Relaxed structures from a DFT study of an O vacancy holding one H in amorphous In-Ga-Zn oxide (In:Ga:Zn = 3:1:1)

They can include metastable forms and reference structures, such as a clean host or a free molecule. Learned potentials proposed many of the starting structures, and made any amorphous part.

A periodic cell (Ga14HIn42O97Zn14, charge +1), relaxed in r2SCAN:
168
Lattice="12.9117 0 0 0 12.9117 0 0 0 12.9117" pbc="T T T"
O 7.935 2.786 0.012
O 0.652 3.397 0.032
O 2.448 5.404 0.006
O 10.667 3.11 0.15
O 12.336 6.007 0.285
O 10.087 7.935 0.332
O 2.147 8.211 0.403
In 12.146 1.759 0.622
O 10.88 12.778 0.682
O 8.994 5.594 0.806
O 4.851 8.782 0.827
O 8.009 12.438 0.786
In 6.081 11.278 0.859
In 3.702 6.849 1.076
Zn 8.538 9.015 1.051
O 0.832 0.487 1.18
O 3.782 11.457 1.172
O 12.146 9.54 1.289
In 12.638 11.622 1.308
In 7.035 1.482 1.449
In 3.92 0.74 1.462
In 0.905 5.091 1.484
Ga 7.16 6.011 1.504
Zn 0.656 8.2 1.502
O 3.031 2.736 1.728
In 9.248 3.656 1.667
In 10.872 6.404 1.707
O 5.331 5.808 1.887
O 5.758 0.076 2.278
O 7.419 7.712 2.398
O 9.307 10.221 2.384
In 9.525 12.427 2.383
O 8.964 1.665 2.537
O 5.89 2.93 2.543
O 10.906 4.509 2.558
O 0.11 6.878 2.72
O 2.775 5.809 2.772
In 4.165 4.135 2.898
O 7.849 4.81 2.876
In 5.525 8.699 2.855
O 6.445 10.535 2.931
Zn 3.024 11.115 2.989
O 12.271 1.769 3.127
Zn 10.996 9.622 3.06
H 1.168 10.6 3.087
O 11.484 11.686 3.131
In 1.541 2.008 3.175
O 2.892 0.174 3.276
O 0.832 4.071 3.347
O 3.565 9.287 3.332
O 10.161 7.444 3.379
Zn 8.105 10.254 3.941
Ga 6.731 3.848 3.984
Zn 6.26 12.302 3.985
In 11.797 3.671 4.173
In 1.346 6.049 4.333
In 8.296 7.233 4.287
O 8.307 12.209 4.297
Zn 9.163 2.063 4.418
O 3.226 2.765 4.498
In 12.193 0.093 4.574
O 11.868 9.003 4.672
O 5.196 4.59 4.774
O 7.303 2.347 4.92
Ga 11.307 7.286 4.851
In 0.77 9.922 4.856
O 5.621 8.169 4.958
O 12.2 5.734 5.098
O 1.134 0.931 5.151
In 3.353 0.758 5.331
O 9.96 3.602 5.333
O 10.458 0.91 5.431
O 7.557 5.702 5.398
O 1.735 7.904 5.38
In 3.682 8.804 5.374
O 8.189 9.061 5.44
O 5.07 12.531 5.416
O 2.586 10.646 5.58
Zn 5.713 6.32 5.726
O 12.733 11.483 5.934
O 12.436 3.058 6.202
In 3.551 3.993 6.238
O 10.002 7.208 6.192
In 9.182 12.426 6.248
O 1.679 5.072 6.294
O 3.952 6.205 6.609
Ga 0.827 1.922 6.687
Ga 7.017 2.139 6.689
In 9.068 5.068 6.659
Zn 6.607 9.06 6.836
O 10.08 10.722 6.838
Ga 9.582 8.9 6.928
Zn 10.574 2.447 6.974
In 12.623 5.039 7.047
O 2.614 2.111 7.09
O 7.577 0.362 7.245
O 5.324 1.738 7.279
In 2.165 7.067 7.418
Ga 2.524 10.651 7.439
In 5.456 12.44 7.471
O 7.989 3.383 7.575
O 6.088 7.26 7.615
O 3.383 8.983 7.576
O 3.289 12.3 7.696
O 10.83 4.386 7.847
O 0.135 6.907 7.848
In 11.982 10.881 7.774
O 5.869 10.473 7.939
O 4.571 4.167 8.113
O 8.268 9.069 8.213
O 10.058 1.065 8.283
O 0.307 1.214 8.325
Ga 4.816 6.008 8.402
O 0.998 10.225 8.362
O 11.02 8.968 8.542
O 8.744 5.781 8.624
In 2.265 0.785 8.879
Ga 5.035 2.59 8.918
In 7.423 7.372 9.216
In 8.08 0.724 9.341
Zn 7.412 4.261 9.274
O 3.311 6.802 9.251
Ga 10.145 4.74 9.533
Zn 4.056 8.688 9.454
In 12.182 7.445 9.65
O 5.956 12.777 9.588
O 11.894 11.727 9.674
In 11.603 0.996 9.779
O 6.136 5.683 9.775
O 3.742 1.8 9.917
O 6.678 2.473 9.878
In 9.594 9.794 9.888
In 6.383 10.731 10.044
O 8.369 11.549 10.195
O 5.855 8.719 10.336
O 11.18 3.283 10.396
O 0.689 6.004 10.497
In 0.796 10.582 10.461
O 2.186 12.354 10.494
O 10.873 6.08 10.62
O 8.681 8.079 10.701
O 8.772 4.352 10.836
O 2.606 9.229 10.753
O 9.434 1.097 10.984
In 4.428 0.193 11.151
O 12.538 8.857 11.166
In 2.295 7.019 11.287
O 12.74 1 11.552
In 12.372 4.646 11.605
Zn 5.415 5.528 11.579
Ga 9.483 2.835 11.679
O 4.991 11.136 11.72
Zn 6.26 2.674 11.837
O 10.268 10.397 11.817
O 4.729 3.809 11.902
In 9.065 6.452 11.856
O 4.338 7.086 11.903
Ga 1.364 0.136 12.142
In 9.37 12.216 12.124
Ga 5.966 8.294 12.232
O 2.921 1.12 12.464
Ga 11.332 9.108 12.544
In 2.838 3.298 12.576
O 6.91 6.65 12.552
O 1.097 11.169 12.561
O 5.587 1.029 12.736
In 3.181 10.022 12.672
O 7.168 9.686 12.801

A periodic cell (Ga14HIn42O97Zn14, charge +1), relaxed in HSE06:
168
Lattice="12.9117 0 0 0 12.9117 0 0 0 12.9117" pbc="T T T"
O 7.913 2.798 0.016
O 2.437 5.412 0.023
O 10.633 3.07 0.165
O 12.292 5.958 0.293
O 10.099 7.934 0.338
O 2.158 8.22 0.418
In 12.15 1.768 0.517
O 10.871 12.776 0.65
O 8.986 5.597 0.823
O 4.848 8.751 0.849
O 8.014 12.431 0.769
In 6.085 11.276 0.855
In 3.701 6.84 1.078
Zn 8.54 8.996 1.074
O 0.791 0.523 1.162
O 3.783 11.461 1.153
O 12.153 9.574 1.272
In 12.618 11.657 1.285
In 7.037 1.469 1.426
In 3.939 0.766 1.454
In 0.893 5.103 1.468
Ga 7.141 5.991 1.52
Zn 0.666 8.245 1.523
O 3.011 2.744 1.725
In 9.24 3.647 1.67
In 10.86 6.387 1.718
O 5.31 5.749 1.843
O 5.764 0.059 2.249
O 7.389 7.685 2.434
O 9.314 10.229 2.387
In 9.526 12.435 2.359
O 8.949 1.652 2.535
O 5.821 2.851 2.54
O 10.865 4.507 2.589
O 0.123 6.874 2.69
O 7.798 4.733 2.848
O 2.787 5.824 2.789
In 4.143 4.141 2.893
In 5.516 8.718 2.871
O 6.438 10.538 2.93
Zn 11.021 9.659 3.04
Zn 3.024 11.14 2.965
H 1.155 10.608 3.107
O 11.482 11.728 3.114
O 2.894 0.208 3.246
O 12.286 1.775 3.207
In 1.521 2.02 3.165
O 0.817 4.088 3.313
O 3.574 9.327 3.35
O 10.157 7.435 3.379
Ga 6.688 3.762 3.943
Zn 8.099 10.265 3.928
Zn 6.247 12.316 3.976
In 11.805 3.679 4.177
In 1.343 6.058 4.318
In 8.309 7.27 4.307
O 8.301 12.21 4.285
Zn 9.177 2.054 4.421
O 3.197 2.799 4.488
In 12.193 0.101 4.593
O 11.905 8.999 4.62
O 5.21 4.566 4.76
Ga 11.308 7.303 4.842
O 7.312 2.322 4.922
In 0.771 9.943 4.876
O 5.586 8.169 4.964
O 12.206 5.754 5.089
O 1.152 0.91 5.162
In 3.363 0.804 5.286
O 9.977 3.593 5.344
O 7.588 5.754 5.409
O 1.744 7.897 5.381
In 3.663 8.818 5.373
O 8.179 9.083 5.444
O 5.053 12.566 5.414
O 10.447 0.887 5.455
O 2.568 10.636 5.62
Zn 5.72 6.309 5.715
O 12.692 11.471 5.941
O 12.464 3.069 6.209
In 3.549 4.003 6.235
O 10.025 7.247 6.191
In 9.168 12.393 6.216
O 1.678 5.079 6.275
O 3.962 6.169 6.617
Ga 0.858 1.931 6.678
Ga 7.04 2.123 6.693
In 9.062 5.053 6.656
Zn 6.595 9.042 6.849
Ga 9.572 8.91 6.936
O 10.072 10.724 6.864
Zn 10.592 2.454 6.98
In 12.623 5.056 7.028
O 2.652 2.089 7.063
O 7.613 0.355 7.253
O 5.357 1.719 7.289
In 2.181 7.051 7.409
Ga 2.529 10.626 7.474
In 5.451 12.444 7.47
O 7.986 3.388 7.562
O 6.076 7.251 7.632
O 3.386 8.961 7.581
O 10.841 4.413 7.844
In 11.978 10.874 7.795
O 3.317 12.246 7.772
O 0.165 6.887 7.876
O 5.895 10.492 7.928
O 4.569 4.144 8.109
O 8.268 9.036 8.224
O 10.081 1.115 8.331
O 0.355 1.252 8.33
Ga 4.813 5.984 8.405
O 0.992 10.215 8.38
O 8.742 5.767 8.617
O 11.015 8.984 8.574
In 2.286 0.765 8.872
Ga 5.046 2.574 8.914
O 3.311 6.784 9.248
In 7.416 7.343 9.215
In 8.091 0.711 9.343
Zn 7.425 4.251 9.275
Ga 10.158 4.755 9.533
Zn 4.058 8.658 9.47
O 5.971 12.775 9.587
In 12.194 7.466 9.651
O 11.949 11.762 9.661
In 11.642 1.007 9.752
O 6.133 5.668 9.775
O 3.758 1.771 9.903
O 6.684 2.471 9.875
In 9.553 9.751 9.902
In 6.371 10.736 10.028
O 8.363 11.525 10.193
O 11.196 3.313 10.413
O 5.858 8.731 10.352
O 0.695 6.051 10.526
In 0.803 10.595 10.47
O 2.198 12.355 10.502
O 10.876 6.107 10.605
O 8.653 8.042 10.71
O 8.789 4.362 10.84
O 2.613 9.233 10.774
O 9.396 1.096 10.998
In 4.436 0.188 11.153
O 12.539 8.875 11.167
In 2.303 7.038 11.301
O 12.765 1.003 11.515
In 12.388 4.676 11.576
Zn 5.408 5.53 11.582
Ga 9.462 2.834 11.682
O 5.01 11.145 11.724
Zn 6.239 2.68 11.829
O 10.255 10.388 11.798
O 4.701 3.811 11.887
In 9.071 6.441 11.874
O 4.331 7.089 11.907
Ga 1.383 0.139 12.135
In 9.365 12.207 12.106
Ga 5.972 8.287 12.246
O 2.927 1.127 12.468
Ga 11.33 9.117 12.54
In 2.831 3.307 12.586
O 6.906 6.643 12.569
O 1.092 11.19 12.564
O 5.579 1.037 12.732
In 3.193 10.016 12.679
O 7.156 9.669 12.842
O 0.654 3.411 12.899

A periodic cell (Ga14HIn42O97Zn14, net moment 1 μB), relaxed in r2SCAN:
168
Lattice="12.9117 0 0 0 12.9117 0 0 0 12.9117" pbc="T T T"
O 7.933 2.845 0.041
O 0.671 3.421 0.021
O 2.477 5.438 0.024
O 10.666 3.131 0.191
O 12.323 5.985 0.301
O 10.158 7.991 0.3
O 2.183 8.257 0.421
In 12.132 1.755 0.594
O 4.906 8.973 0.742
O 10.944 12.758 0.702
O 9.068 5.691 0.806
O 8.01 12.482 0.776
Zn 8.608 9.099 0.948
In 6.08 11.254 0.859
In 3.695 6.892 1.107
O 3.802 11.518 1.143
O 0.856 0.589 1.214
O 12.18 9.574 1.259
In 12.799 11.637 1.431
In 3.92 0.739 1.462
In 7.018 1.547 1.483
In 0.921 5.105 1.474
Ga 7.243 6.215 1.527
Zn 0.737 8.316 1.597
O 3.006 2.703 1.736
In 9.238 3.744 1.669
In 10.93 6.505 1.74
O 5.44 6.455 2.157
O 5.77 0.124 2.297
O 9.334 10.304 2.293
O 7.679 7.864 2.427
In 9.544 12.476 2.357
O 8.955 1.722 2.527
O 5.896 3.122 2.521
O 10.821 4.642 2.659
O 0.206 6.886 2.703
H 1.219 10.851 2.666
O 7.835 4.935 2.815
O 2.816 5.728 2.774
In 5.547 8.595 2.825
O 6.403 10.497 2.899
Zn 2.914 11.087 2.889
In 4.061 4.002 3.032
Zn 11.008 9.624 2.97
In 1.481 1.931 3.143
O 12.192 1.76 3.161
O 3.547 9.259 3.225
O 11.471 11.643 3.194
O 2.889 0.171 3.279
O 0.805 4.035 3.32
O 10.418 7.705 3.442
Zn 8.108 10.227 3.817
Ga 6.733 4.056 4.026
Zn 6.215 12.233 3.964
In 11.767 3.677 4.171
O 8.276 12.199 4.245
In 1.357 5.996 4.338
In 8.406 7.243 4.323
Zn 9.1 2.085 4.414
O 3.177 2.707 4.543
In 12.119 0.119 4.618
O 5.102 4.621 4.8
O 7.245 2.458 4.88
O 5.578 8.281 5.012
In 0.403 9.803 4.973
O 12.216 5.73 5.122
Ga 11.288 7.267 5.061
O 1.097 0.906 5.156
In 3.303 0.681 5.344
O 9.923 3.604 5.333
O 7.453 5.651 5.287
In 3.572 8.877 5.266
O 10.363 0.92 5.449
O 1.686 7.845 5.385
O 8.291 9.129 5.382
O 5.048 12.471 5.411
O 2.32 10.61 5.48
Zn 5.64 6.402 5.7
O 11.492 8.932 5.774
O 12.576 11.528 5.987
O 9.757 6.992 6.103
O 12.399 3.033 6.181
In 9.106 12.374 6.185
In 3.542 3.965 6.287
O 1.668 5.013 6.29
Ga 6.969 2.145 6.638
In 8.971 5.026 6.646
O 3.922 6.182 6.649
Ga 0.809 1.924 6.678
Ga 9.738 8.948 6.823
Zn 6.659 9.063 6.798
Zn 10.538 2.449 6.97
O 2.586 2.12 7.104
In 12.627 4.991 7.07
O 7.562 0.399 7.214
O 9.917 10.857 7.199
O 5.285 1.736 7.257
Ga 2.431 10.673 7.341
In 2.163 7.083 7.408
O 3.362 9.043 7.499
In 5.456 12.426 7.459
O 7.903 3.387 7.567
O 6.083 7.241 7.596
O 3.235 12.322 7.562
O 10.815 4.371 7.846
In 11.933 10.906 7.849
O 0.148 6.852 7.875
O 5.928 10.476 7.946
O 4.574 4.168 8.149
O 8.34 8.946 8.093
O 0.308 1.253 8.336
O 10.047 1.163 8.354
Ga 4.812 6.017 8.41
O 0.975 10.237 8.354
O 8.722 5.733 8.634
O 11.054 8.973 8.611
In 2.277 0.799 8.854
Ga 5.061 2.581 8.912
In 7.438 7.361 9.173
In 8.106 0.745 9.324
Zn 7.408 4.265 9.305
O 3.325 6.864 9.252
Zn 4.066 8.756 9.375
Ga 10.153 4.738 9.533
O 5.942 12.809 9.556
In 12.218 7.475 9.665
O 11.968 11.8 9.725
In 11.616 1.045 9.793
O 6.132 5.701 9.791
In 9.529 9.804 9.803
O 3.746 1.827 9.908
O 6.683 2.482 9.901
In 6.382 10.766 10.06
O 8.361 11.579 10.176
O 5.848 8.743 10.309
O 11.201 3.304 10.424
O 0.721 6.043 10.532
In 0.834 10.624 10.456
O 2.223 12.384 10.467
O 10.892 6.097 10.595
O 8.65 8.092 10.68
O 2.646 9.271 10.737
O 8.793 4.365 10.857
O 9.429 1.111 11.027
In 4.453 0.246 11.154
O 12.632 8.882 11.179
In 2.327 7.08 11.293
O 12.773 1.052 11.552
In 12.393 4.672 11.602
Zn 5.434 5.569 11.588
Ga 9.481 2.85 11.713
O 10.269 10.399 11.74
O 5.011 11.199 11.7
In 9.12 6.498 11.845
Zn 6.272 2.719 11.856
O 4.753 3.863 11.98
O 4.359 7.112 11.956
Ga 1.386 0.174 12.119
In 9.391 12.208 12.132
Ga 5.986 8.352 12.204
O 2.931 1.153 12.448
Ga 11.39 9.181 12.505
In 2.849 3.323 12.595
O 6.929 6.7 12.581
O 1.138 11.235 12.551
O 7.233 9.75 12.704
In 3.223 10.067 12.65
O 5.584 1.091 12.757

A periodic cell (Ga14HIn42O97Zn14, net moment 1 μB), relaxed in HSE06:
168
Lattice="12.9117 0 0 0 12.9117 0 0 0 12.9117" pbc="T T T"
O 7.916 2.855 0.048
O 2.473 5.441 0.045
O 10.636 3.095 0.206
O 12.283 5.925 0.316
O 10.177 7.992 0.303
O 2.199 8.264 0.446
In 12.133 1.758 0.494
O 4.916 9.011 0.73
O 10.938 12.762 0.676
O 9.074 5.701 0.813
O 8.014 12.479 0.768
In 6.081 11.238 0.857
Zn 8.62 9.088 0.971
In 3.683 6.881 1.116
O 3.792 11.534 1.116
O 0.814 0.625 1.206
O 12.187 9.6 1.248
In 12.782 11.67 1.419
In 3.926 0.747 1.452
In 7.015 1.54 1.473
In 0.914 5.105 1.461
Ga 7.235 6.229 1.533
Zn 0.754 8.364 1.633
O 2.986 2.692 1.735
In 9.227 3.745 1.667
In 10.925 6.492 1.752
O 5.432 6.521 2.151
O 5.77 0.107 2.268
O 9.339 10.316 2.302
In 9.547 12.484 2.339
O 8.939 1.715 2.526
O 5.842 3.065 2.541
O 7.688 7.855 2.454
H 1.193 10.854 2.636
O 10.77 4.648 2.701
O 0.229 6.878 2.677
O 7.768 4.884 2.756
O 2.83 5.709 2.789
In 5.53 8.609 2.828
Zn 11.023 9.641 2.95
O 6.394 10.493 2.9
Zn 2.902 11.102 2.855
In 1.451 1.923 3.13
In 4.029 3.97 3.051
O 12.201 1.761 3.247
O 3.545 9.287 3.231
O 11.464 11.686 3.18
O 2.881 0.191 3.257
O 0.785 4.04 3.288
O 10.43 7.709 3.441
Zn 8.101 10.235 3.81
Ga 6.708 4.025 4.006
Zn 6.204 12.245 3.954
In 11.769 3.679 4.175
O 8.267 12.197 4.247
In 1.356 5.99 4.322
In 8.412 7.262 4.337
Zn 9.111 2.076 4.418
O 3.139 2.718 4.549
In 12.114 0.116 4.644
O 5.097 4.602 4.799
O 7.258 2.462 4.887
O 5.542 8.28 5.013
In 0.382 9.798 4.997
O 12.224 5.74 5.119
Ga 11.28 7.265 5.06
O 1.108 0.878 5.176
In 3.299 0.703 5.313
O 9.938 3.594 5.346
O 7.465 5.654 5.253
In 3.548 8.88 5.257
O 1.706 7.814 5.387
O 8.287 9.132 5.384
O 5.035 12.508 5.407
O 10.352 0.9 5.474
O 2.289 10.581 5.509
Zn 5.64 6.394 5.689
O 11.49 8.906 5.815
O 12.544 11.512 5.996
O 9.747 6.983 6.089
O 12.424 3.041 6.189
In 9.094 12.355 6.172
In 3.541 3.966 6.297
O 1.672 5.007 6.272
Ga 6.987 2.141 6.641
In 8.969 5.019 6.633
Ga 0.833 1.928 6.673
O 3.933 6.152 6.667
Ga 9.732 8.954 6.821
Zn 6.647 9.051 6.81
Zn 10.551 2.457 6.976
O 2.614 2.1 7.09
In 12.635 5 7.056
O 7.586 0.401 7.222
O 9.916 10.854 7.185
O 5.313 1.727 7.264
In 2.183 7.066 7.402
Ga 2.43 10.652 7.361
O 3.358 9.026 7.505
In 5.451 12.436 7.453
O 7.904 3.396 7.557
O 6.091 7.228 7.599
O 3.251 12.285 7.595
O 10.834 4.39 7.846
O 0.188 6.823 7.911
O 5.947 10.498 7.932
In 11.923 10.892 7.862
O 8.35 8.928 8.1
O 4.574 4.151 8.155
O 0.348 1.278 8.341
O 10.059 1.199 8.391
Ga 4.818 6 8.414
O 0.969 10.239 8.372
O 8.729 5.72 8.62
O 11.052 8.985 8.641
In 2.299 0.781 8.844
Ga 5.073 2.568 8.912
In 7.449 7.336 9.162
In 8.115 0.733 9.327
Zn 7.424 4.259 9.304
O 3.335 6.851 9.256
Zn 4.065 8.736 9.39
Ga 10.17 4.744 9.531
O 5.956 12.812 9.548
In 12.232 7.492 9.666
O 11.994 11.821 9.706
In 11.649 1.049 9.764
O 6.139 5.697 9.789
In 9.507 9.772 9.82
O 3.763 1.798 9.895
O 6.689 2.483 9.901
In 6.375 10.776 10.041
O 8.357 11.559 10.17
O 5.852 8.761 10.318
O 11.223 3.325 10.438
In 0.833 10.636 10.461
O 2.231 12.382 10.463
O 0.729 6.091 10.57
O 10.901 6.115 10.58
O 8.639 8.058 10.678
O 2.648 9.272 10.758
O 8.812 4.37 10.857
O 9.393 1.11 11.039
In 4.466 0.248 11.158
O 12.627 8.903 11.173
In 2.342 7.098 11.308
O 12.794 1.047 11.512
In 12.413 4.694 11.578
Zn 5.432 5.585 11.585
Ga 9.46 2.846 11.718
O 10.261 10.399 11.731
O 5.034 11.216 11.695
Zn 6.255 2.732 11.855
In 9.141 6.496 11.856
O 4.733 3.878 11.976
O 4.355 7.12 11.976
Ga 1.403 0.174 12.1
In 9.381 12.203 12.123
Ga 6 8.364 12.212
O 2.933 1.159 12.445
Ga 11.392 9.194 12.502
O 1.127 11.257 12.547
In 2.849 3.326 12.608
O 6.928 6.706 12.595
O 7.248 9.744 12.728
In 3.237 10.064 12.65
O 5.573 1.11 12.756
O 0.68 3.429 12.885

A periodic cell (Ga14HIn42O97Zn14, charge -1), relaxed in r2SCAN:
168
Lattice="12.9117 0 0 0 12.9117 0 0 0 12.9117" pbc="T T T"
O 7.934 2.847 0.045
O 2.483 5.453 0.025
O 10.661 3.136 0.182
O 12.278 5.943 0.285
O 10.185 7.995 0.303
O 2.179 8.287 0.473
In 12.135 1.769 0.557
O 4.93 9.003 0.745
O 10.946 12.784 0.653
O 9.067 5.707 0.82
O 8.026 12.469 0.791
In 6.094 11.244 0.864
Zn 8.654 9.114 0.982
In 3.687 6.915 1.13
O 3.842 11.54 1.124
O 0.86 0.634 1.191
O 12.207 9.617 1.226
In 12.805 11.676 1.402
In 3.942 0.753 1.458
In 7.033 1.546 1.49
In 0.915 5.126 1.452
Ga 7.247 6.231 1.529
O 3.016 2.708 1.725
In 9.24 3.758 1.667
Zn 0.779 8.427 1.741
In 10.957 6.525 1.766
O 5.447 6.478 2.161
O 5.786 0.13 2.312
O 9.424 10.283 2.335
O 7.687 7.873 2.435
In 9.574 12.478 2.354
O 8.962 1.73 2.523
O 5.908 3.136 2.515
H 1.299 10.932 2.471
O 10.822 4.644 2.654
O 0.23 6.857 2.659
O 7.84 4.957 2.831
O 2.833 5.728 2.775
In 5.564 8.607 2.839
O 6.447 10.496 2.906
Zn 2.925 11.108 2.864
In 4.062 4.002 3.027
Zn 11.145 9.643 3.015
In 1.48 1.94 3.131
O 11.482 11.773 3.149
O 12.203 1.791 3.178
O 3.554 9.278 3.191
O 2.898 0.186 3.266
O 0.809 4.048 3.306
O 10.415 7.673 3.485
Zn 8.163 10.209 3.823
Ga 6.731 4.069 4.036
Zn 6.255 12.225 3.97
In 11.767 3.696 4.17
In 1.352 5.973 4.333
In 8.421 7.189 4.31
O 8.304 12.186 4.264
Zn 9.097 2.09 4.41
O 3.177 2.701 4.533
In 12.12 0.156 4.637
O 5.087 4.616 4.796
In 0.264 9.813 4.819
O 7.238 2.457 4.877
O 5.527 8.28 5.021
O 12.212 5.751 5.133
Ga 11.277 7.298 5.124
O 1.109 0.91 5.165
In 3.51 8.881 5.227
In 3.305 0.675 5.333
O 9.913 3.612 5.326
O 7.415 5.63 5.298
O 1.723 7.763 5.393
O 8.255 9.094 5.387
O 2.224 10.577 5.439
O 5.049 12.456 5.392
O 10.35 0.942 5.461
Zn 5.613 6.404 5.703
O 11.417 8.906 5.976
O 12.494 11.527 5.981
O 9.713 6.941 6.099
O 12.389 3.03 6.174
In 9.141 12.37 6.21
In 3.546 3.955 6.289
O 1.657 4.963 6.295
Ga 6.971 2.124 6.631
In 8.949 5.006 6.649
Ga 0.825 1.952 6.672
O 3.919 6.137 6.677
Ga 9.669 8.939 6.821
Zn 6.616 9.036 6.789
Zn 10.534 2.451 6.968
O 2.605 2.116 7.098
In 12.62 4.99 7.072
O 7.56 0.382 7.209
O 5.285 1.716 7.248
Ga 2.378 10.656 7.286
O 9.858 10.846 7.281
In 2.166 7.073 7.403
In 5.443 12.406 7.441
O 3.35 9.047 7.48
O 3.209 12.305 7.511
O 7.896 3.362 7.576
O 6.066 7.229 7.61
O 10.805 4.363 7.846
In 11.916 10.81 7.828
O 0.158 6.832 7.899
O 5.914 10.461 7.941
O 8.313 8.921 8.111
O 4.592 4.146 8.156
O 10.042 1.153 8.347
O 0.326 1.302 8.338
Ga 4.802 5.998 8.427
O 0.972 10.209 8.358
O 8.699 5.715 8.638
O 11.057 8.964 8.717
In 2.287 0.787 8.83
Ga 5.07 2.557 8.908
In 7.419 7.343 9.191
In 8.102 0.735 9.318
Zn 7.397 4.254 9.316
O 3.323 6.867 9.261
Zn 4.056 8.762 9.359
Ga 10.139 4.734 9.53
O 5.93 12.803 9.535
In 12.235 7.473 9.687
O 11.994 11.798 9.686
In 11.628 1.022 9.764
O 6.119 5.688 9.809
In 9.506 9.795 9.82
O 3.75 1.816 9.899
O 6.685 2.466 9.908
In 6.372 10.76 10.045
O 8.344 11.575 10.188
O 5.844 8.739 10.316
O 11.187 3.293 10.416
In 0.836 10.63 10.445
O 2.248 12.387 10.446
O 0.73 6.04 10.55
O 10.888 6.09 10.585
O 8.627 8.081 10.697
O 2.657 9.273 10.746
O 8.786 4.363 10.864
O 9.41 1.107 11.022
In 4.458 0.24 11.15
O 12.682 8.873 11.201
In 2.321 7.101 11.312
O 12.791 1.067 11.519
In 12.384 4.659 11.585
Zn 5.425 5.584 11.613
Ga 9.48 2.843 11.704
O 10.282 10.397 11.738
O 5.028 11.196 11.691
Zn 6.273 2.721 11.863
In 9.144 6.505 11.861
O 4.756 3.867 11.985
O 4.354 7.129 11.98
Ga 1.403 0.193 12.092
In 9.392 12.203 12.128
Ga 6.004 8.364 12.215
O 2.947 1.163 12.438
Ga 11.42 9.187 12.502
O 1.157 11.264 12.522
In 2.849 3.334 12.59
O 6.926 6.7 12.585
O 7.269 9.745 12.728
In 3.225 10.073 12.66
O 5.599 1.085 12.756
O 0.682 3.426 12.909
